Relaxed structures: I-42m Cu2CdSnS4(001) on F-43m GaAs(100)

1 cell of Cu2CdSnS4(001) on 2 of GaAs(100), with [100] along [001]; the film is strained by +1.6% and +1.6% in the plane and −2.4% along its normal. The learned potential PET-MAD placed the film on the substrate, for up to three pairs of terminations. DFT then relaxed up to 6 Å on each side of the interface, with the rest of the substrate held and the rest of the film rigid, and the same atoms of each slab alone.

The interface (16 As, 5 Cd, 10 Cu, 16 Ga, 20 S and 5 Sn atoms), relaxed in r2SCAN+rVV10:
72
Lattice="3.9949 3.9949 0 -3.9949 3.9949 0 0 0 60.48" pbc="T T F"
Ga -3.994 3.994 6.833
As -0.006 2.286 6.928
As -0.003 5.702 6.927
Ga 1.994 1.995 8.435
Ga 1.993 5.991 8.434
As -2 3.992 9.883
As 1.999 3.991 9.881
Ga 0 0 11.29
Ga 0 3.995 11.29
As 0 1.998 12.703
As 0 5.992 12.703
Ga -1.997 1.997 14.115
Ga 1.998 1.998 14.115
As -1.998 3.995 15.527
As 1.997 3.995 15.527
Ga 0 0 16.94
Ga 0 3.995 16.94
As 0 1.998 18.352
As 0 5.992 18.352
Ga -1.997 1.997 19.765
Ga 1.998 1.998 19.765
As -1.998 3.995 21.177
As 1.997 3.995 21.177
Ga 0 0.004 22.589
Ga 0 3.999 22.588
As -0.011 2.002 23.998
As 0.006 5.996 23.998
Ga -2 2.003 25.434
Ga 1.995 2.004 25.392
As -2.132 4.026 26.836
As 2.126 3.976 26.836
Ga -0.003 4.001 27.87
Cu -0.003 0.004 28.254
S -0.04 2.01 29.407
S 0.03 5.987 29.408
Cd 1.992 1.996 30.936
Sn 1.993 5.991 30.878
S -2.016 3.914 32.394
S 2.005 4.071 32.394
Cu -0.005 3.99 33.537
Cu 3.99 3.989 33.565
S 0.066 1.994 34.707
S -0.077 5.986 34.708
Sn -2.003 5.985 36.2
Cd 1.993 5.985 36.198
S 1.995 3.917 37.689
S -2.007 4.059 37.689
Cu -0.007 3.99 38.848
Cu 3.988 3.991 38.85
S -0.077 1.991 40.008
S 0.066 5.989 40.007
Cd -2.002 5.985 41.497
Sn 1.992 5.985 41.499
S -2 3.917 42.989
S 1.988 4.059 42.989
Cu -0.007 3.991 44.15
Cu 3.988 3.99 44.148
S 0.066 1.994 45.307
S -0.077 5.986 45.308
Sn -2.003 5.985 46.799
Cd 1.993 5.985 46.797
S 1.995 3.917 48.288
S -2.007 4.059 48.288
Cu -0.007 3.986 49.445
Cu 3.987 3.987 49.457
S -0.077 1.994 50.588
S 0.064 5.982 50.586
Cd -2.002 5.982 52.117
Sn 1.99 5.983 52.091
S -1.885 3.892 53.599
S 1.865 4.079 53.598
Cu -0.01 7.978 53.662

The strained slab of I-42m Cu2CdSnS4(001) alone (5 Cd, 10 Cu, 20 S and 5 Sn atoms), relaxed in r2SCAN+rVV10:
40
Lattice="3.9949 3.9949 0 -3.9949 3.9949 0 0 0 38.4" pbc="T T F"
Cu 3.987 3.987 7.009
S -0.097 2.114 7.082
S 0.083 5.86 7.081
Cd -2.004 5.983 8.585
Sn 1.99 5.983 8.598
S -2.003 3.913 10.097
S 1.986 4.057 10.097
Cu -0.009 7.977 11.245
Cu -0.008 3.983 11.252
S 0.062 1.987 12.409
S -0.081 5.979 12.41
Sn -2.007 5.978 13.901
Cd 1.989 5.978 13.899
S 1.99 3.91 15.391
S -2.011 4.051 15.391
Cu -0.011 3.983 16.55
Cu 3.983 3.983 16.552
S -0.081 1.984 17.71
S 0.062 5.982 17.708
Cd -2.006 5.978 19.199
Sn 1.988 5.978 19.201
S -2.005 3.91 20.69
S 1.984 4.051 20.69
Cu -0.011 7.978 21.849
Cu -0.012 3.983 21.852
S 0.062 1.987 23.008
S -0.081 5.979 23.009
Sn -2.007 5.978 24.501
Cd 1.989 5.978 24.499
S 1.99 3.91 25.99
S -2.011 4.051 25.99
Cu -0.011 3.979 27.146
Cu -0.012 7.975 27.158
S -0.081 1.986 28.29
S 0.06 5.975 28.287
Cd -2.006 5.975 29.819
Sn 1.986 5.976 29.792
S -1.89 3.885 31.301
S 1.861 4.072 31.299
Cu -0.014 7.971 31.364

The interface (16 As, 5 Cd, 10 Cu, 16 Ga, 20 S and 5 Sn atoms), relaxed in r2SCAN+rVV10:
72
Lattice="3.9949 3.9949 0 -3.9949 3.9949 0 0 0 64" pbc="T T F"
As 0.002 5.972 7.161
Ga -1.498 5.989 8.946
Ga 1.494 5.989 8.953
As -1.999 3.994 10.273
As 1.998 3.991 10.274
Ga 0 0.022 11.706
Ga -0.001 3.974 11.705
As 0 1.998 13.12
As 0 5.992 13.12
Ga -1.997 1.997 14.533
Ga 1.998 1.998 14.533
As -1.998 3.995 15.945
As 1.997 3.995 15.945
Ga 0 0 17.358
Ga 0 3.995 17.358
As 0 1.998 18.77
As 0 5.992 18.77
Ga -1.997 1.997 20.183
Ga 1.998 1.998 20.183
As -1.998 3.995 21.595
As 1.997 3.995 21.595
Ga 0 0 23.008
Ga 0 3.995 23.008
As -0.02 1.998 24.435
As 0.017 5.992 24.412
Ga -1.982 5.993 25.799
Ga 1.974 5.992 25.881
As -1.948 4.038 27.272
As 2.055 3.953 27.273
Ga 0.06 0.485 28.621
Ga 0.059 3.504 28.598
As -0.596 2.009 30.312
Cu 1.223 2.179 31.826
S -2.168 4.165 32.529
S 1.654 4.236 32.578
Sn -0.273 4.217 34.042
Cd 3.743 4.207 34.023
S -0.262 2.283 35.546
S -0.258 6.142 35.543
Cu 1.736 2.212 36.689
Cu 1.739 6.207 36.693
S -2.332 4.208 37.86
S 1.806 4.211 37.859
Cd -0.262 4.207 39.349
Sn 3.732 4.207 39.351
S -0.26 2.139 40.84
S -0.267 6.276 40.84
Cu 1.733 2.212 42.002
Cu 1.733 6.207 42
S -2.189 4.211 43.158
S 1.663 4.208 43.16
Cd 3.733 4.207 44.649
Sn -0.263 4.207 44.651
S -0.266 2.281 46.14
S -0.26 6.134 46.14
Cu 1.733 2.212 47.299
Cu 1.733 6.208 47.301
S -2.332 4.208 48.459
S 1.806 4.211 48.458
Cd -0.262 4.207 49.948
Sn 3.732 4.207 49.95
S -0.26 2.139 51.44
S -0.267 6.276 51.44
Cu 1.732 2.209 52.608
Cu 1.733 6.203 52.596
S -2.191 4.204 53.737
S 1.663 4.21 53.74
Sn -0.265 4.205 55.242
Cd 3.734 4.204 55.269
S -0.39 2.301 56.749
Cu 1.73 2.205 56.814
S -0.145 6.109 56.751
